Relaxed surfaces of Al3Os2Ge2Tc (P4/mmm)

Miller indices refer to the conventional cell with roughly a = 3.2 Å, c = 11.1 Å. A slab's termination, or an adsorbate's site, needn't be the most stable one. Unless it was free, the lattice is the bulk crystal's, which may come from another functional.

A (001) slab (3 Al, 2 Ge, 2 Os and 1 Tc atoms), relaxed in r2SCAN with the first 4 atoms held:
8
Lattice="3.1638 0 0 0 3.1638 0 0 0 24.0734" pbc="T T F"
Ge 1.582 1.582 9.986
Al 0 0 11.457
Os 1.582 1.582 12.652
Al 0 0 14.155
Ge 1.582 1.582 7.24
Tc 0 0 8.716
Os 1.582 1.582 15.651
Al 0 0 16.815

A (110) slab (15 Al, 10 Ge, 10 Os and 5 Tc atoms), relaxed in r2SCAN:
40
Lattice="4.4742 0 0 0 11.1047 0 0 0 23.3885" pbc="T T F"
Ge 2.237 4.13 7.086
Ge 2.237 6.974 7.086
Al 0 2.677 7.153
Al 0 8.428 7.153
Al 0 0 7.296
Tc 0 5.552 7.308
Os 2.237 1.385 7.363
Os 2.237 9.719 7.363
Al 2.237 2.735 9.433
Ge 0 4.19 9.417
Tc 2.237 5.552 9.447
Ge 0 6.915 9.417
Al 2.237 8.37 9.433
Al 2.237 0 9.542
Os 0 1.523 9.503
Os 0 9.582 9.503
Al 0 0 11.694
Os 2.237 1.519 11.694
Al 0 2.752 11.694
Ge 2.237 4.196 11.694
Tc 0 5.552 11.694
Ge 2.237 6.909 11.694
Al 0 8.353 11.694
Os 2.237 9.586 11.694
Al 2.237 0 13.846
Os 0 1.523 13.885
Tc 2.237 5.552 13.941
Os 0 9.582 13.885
Al 2.237 2.735 13.956
Ge 0 4.19 13.971
Ge 0 6.915 13.971
Al 2.237 8.37 13.956
Os 2.237 1.385 16.026
Os 2.237 9.719 16.026
Al 0 0 16.093
Tc 0 5.552 16.081
Al 0 2.677 16.235
Al 0 8.428 16.235
Ge 2.237 4.13 16.302
Ge 2.237 6.974 16.302
